Relaxed structures: Fd-3m ZnAl2O4(110) on P-43m Cu3NbSe4(110)

1 cell of ZnAl2O4(110) on 1 of Cu3NbSe4(110), with [1-10] along [001]; the film is strained by −1.4% and −1.4% in the plane and +1.1% along its normal. The learned potential PET-MAD placed the film on the substrate, for up to three pairs of terminations. DFT then relaxed up to 6 Å on each side of the interface, with the rest of the substrate held and the rest of the film rigid, and the same atoms of each slab alone.

The interface (28 Al, 18 Cu, 6 Nb, 56 O, 24 Se and 14 Zn atoms), relaxed in r2SCAN+rVV10:
146
Lattice="5.6223 0 0 0 7.9511 0 0 0 60.48" pbc="T T F"
Se 4.296 0.237 7.915
Cu 3.053 2.118 8.409
Cu 0.006 0.035 9.933
Se 1.396 5.998 9.886
Nb 2.812 7.944 9.885
Se 1.383 2.058 10.024
Cu 2.852 1.959 11.944
Se 4.225 3.978 11.9
Cu 2.759 5.951 11.882
Se 4.208 7.911 11.899
Se 1.397 1.975 13.897
Cu 0 3.976 13.897
Nb 2.811 3.976 13.897
Se 1.397 5.976 13.897
Se 4.226 0 15.872
Cu 2.811 1.988 15.884
Se 4.226 3.976 15.897
Cu 2.811 5.963 15.884
Cu 0 0 17.872
Nb 2.811 0 17.872
Se 1.397 2 17.872
Se 1.397 5.951 17.872
Se 4.226 3.976 19.847
Se 4.226 0 19.872
Cu 2.811 1.988 19.86
Cu 2.811 5.963 19.86
Se 1.397 1.975 21.848
Cu 0 3.976 21.848
Nb 2.811 3.976 21.848
Se 1.397 5.976 21.848
Se 4.226 0 23.823
Cu 2.811 1.988 23.835
Se 4.226 3.976 23.848
Cu 2.811 5.963 23.835
Cu 0 0 25.823
Nb 2.811 0 25.823
Se 1.397 2 25.823
Se 1.397 5.951 25.823
Cu 2.871 5.897 27.745
Se 4.088 3.878 27.801
Se 4.234 7.931 27.822
Cu 2.751 1.915 27.871
Se 1.337 6.06 29.53
Cu 5.596 4.008 29.567
Se 1.303 1.988 29.778
Nb 2.749 4.12 30.004
Cu 2.704 6.515 31.375
Se 4.59 4.814 31.548
O 1.917 3.767 31.989
Al 1.828 2.035 32.247
O 1.961 0.169 32.41
Zn 4.637 3.246 33.44
Zn 1.845 5.039 33.445
O 0.529 1.924 33.536
O 3.14 1.974 33.608
O 0.384 6.255 33.734
Al 0.586 0.041 33.766
Al 3.176 0.101 33.833
O 3.298 6.289 33.784
O 4.694 0.085 34.814
O 1.847 0.334 35.037
Al 4.673 6.058 34.959
Al 1.85 2.182 35.074
O 1.846 4.013 35.176
O 4.665 4.191 35.172
Zn 4.668 1.129 36.481
O 3.107 2.248 36.487
O 0.599 2.25 36.483
Al 0.442 4.133 36.465
Al 3.263 4.133 36.463
O 0.272 6.004 36.484
O 3.437 6.005 36.488
Zn 1.854 7.05 36.544
O 1.853 4.029 37.74
O 4.665 4.224 37.738
Al 1.854 2.139 37.914
Al 4.665 6.115 37.915
O 4.664 0.055 38.09
O 1.854 0.248 38.09
Al 0.448 0.152 39.355
Al 3.259 0.151 39.355
O 0.612 2.049 39.355
O 3.096 2.048 39.355
Zn 4.664 3.161 39.354
Zn 1.853 5.093 39.355
O 0.285 6.207 39.354
O 3.423 6.204 39.354
O 4.664 0.053 40.62
O 1.854 0.249 40.619
Al 1.854 2.139 40.795
Al 4.665 6.114 40.795
O 1.853 4.03 40.97
O 4.665 4.223 40.971
Zn 4.664 1.118 42.235
O 0.612 2.228 42.235
O 3.096 2.231 42.235
Al 0.448 4.127 42.235
Al 3.259 4.128 42.235
O 0.285 6.023 42.236
O 3.423 6.025 42.236
Zn 1.853 7.136 42.234
O 1.853 4.029 43.5
O 4.665 4.224 43.499
Al 1.854 2.139 43.675
Al 4.665 6.115 43.676
O 4.664 0.055 43.85
O 1.854 0.248 43.851
Al 0.448 0.152 45.115
Al 3.259 0.151 45.116
O 0.612 2.049 45.116
O 3.096 2.048 45.116
Zn 4.664 3.161 45.115
Zn 1.853 5.093 45.116
O 0.285 6.207 45.115
O 3.423 6.204 45.115
O 4.664 0.053 46.381
O 1.854 0.249 46.38
Al 1.854 2.139 46.556
Al 4.665 6.114 46.555
O 1.853 4.03 46.731
O 4.665 4.223 46.731
Zn 1.853 7.046 47.93
Zn 4.664 1.074 48.012
O 0.582 2.235 47.968
O 3.124 2.234 47.967
Al 0.462 4.151 48.002
Al 3.245 4.151 48.002
O 0.266 6.015 47.996
O 3.44 6.016 47.995
Al 1.852 2.153 49.33
O 1.853 3.994 49.287
O 4.665 4.227 49.269
O 1.853 0.292 49.463
Al 4.664 6.064 49.571
O 4.666 0.064 49.727
Al 0.579 0.019 50.746
Al 3.129 0.019 50.742
Zn 4.663 3.071 50.706
O 0.541 1.955 50.817
O 3.165 1.953 50.812
O 0.383 6.224 50.806
O 3.324 6.224 50.806
Zn 1.854 5.05 51.278
O 1.855 0.313 52.095
Al 1.856 2.123 52.051
O 1.863 3.704 52.611

The strained slab of Fd-3m ZnAl2O4(110) alone (28 Al, 56 O and 14 Zn atoms), relaxed in r2SCAN+rVV10:
98
Lattice="5.6223 0 0 0 7.9511 0 0 0 34.56" pbc="T T F"
O 1.847 3.695 6.912
O 1.841 0.304 7.415
Al 1.842 2.112 7.461
Zn 1.841 5.033 8.251
O 0.531 1.946 8.704
O 3.149 1.945 8.707
O 0.371 6.212 8.712
O 3.311 6.212 8.713
Al 0.566 0.005 8.764
Al 3.115 0.005 8.766
Zn 4.651 3.062 8.803
O 4.652 0.052 9.788
Al 4.652 6.054 9.945
O 1.84 0.281 10.046
Al 1.84 2.143 10.177
O 1.84 3.987 10.225
O 4.651 4.215 10.246
Zn 4.651 1.067 11.5
O 0.572 2.227 11.545
O 3.108 2.227 11.545
Al 0.448 4.142 11.514
Al 3.232 4.143 11.514
O 0.254 6.007 11.519
O 3.426 6.007 11.519
Zn 1.84 7.042 11.584
O 1.84 4.02 12.786
O 4.651 4.215 12.785
Al 1.841 2.13 12.961
Al 4.651 6.106 12.961
O 4.651 0.046 13.136
O 1.84 0.239 13.137
Al 0.434 0.143 14.401
Al 3.245 0.142 14.401
O 0.598 2.041 14.402
O 3.082 2.039 14.402
Zn 4.651 3.152 14.4
Zn 1.839 5.084 14.401
O 0.271 6.198 14.401
O 3.41 6.195 14.401
O 4.651 0.044 15.667
O 1.84 0.24 15.665
Al 1.84 2.13 15.842
Al 4.652 6.105 15.841
O 1.839 4.021 16.017
O 4.651 4.214 16.017
Zn 4.651 1.109 17.282
O 0.599 2.219 17.281
O 3.083 2.222 17.281
Al 0.434 4.117 17.282
Al 3.245 4.119 17.281
O 0.271 6.014 17.282
O 3.409 6.016 17.282
Zn 1.839 7.127 17.281
O 1.84 4.02 18.547
O 4.651 4.215 18.546
Al 1.841 2.13 18.721
Al 4.651 6.106 18.722
O 4.651 0.046 18.897
O 1.84 0.239 18.897
Al 0.434 0.143 20.162
Al 3.245 0.142 20.162
O 0.598 2.041 20.162
O 3.082 2.039 20.162
Zn 4.651 3.152 20.161
Zn 1.839 5.084 20.162
O 0.271 6.198 20.162
O 3.41 6.195 20.162
O 4.651 0.044 21.427
O 1.84 0.24 21.426
Al 1.84 2.13 21.603
Al 4.652 6.105 21.602
O 1.839 4.021 21.777
O 4.651 4.214 21.778
O 0.568 2.226 23.014
O 3.11 2.225 23.014
Al 0.448 4.142 23.049
Al 3.232 4.142 23.049
O 0.253 6.006 23.042
O 3.426 6.007 23.041
Zn 1.839 7.037 22.976
Zn 4.651 1.065 23.059
O 1.84 3.985 24.334
O 4.651 4.218 24.315
Al 1.839 2.144 24.377
O 1.839 0.283 24.509
Al 4.65 6.055 24.618
O 4.652 0.055 24.773
Al 0.565 0.01 25.792
Al 3.116 0.011 25.789
Zn 4.649 3.062 25.752
O 0.528 1.946 25.863
O 3.151 1.944 25.858
O 0.369 6.215 25.852
O 3.31 6.215 25.853
Zn 1.84 5.041 26.324
O 1.841 0.304 27.142
Al 1.842 2.114 27.098
O 1.849 3.695 27.657
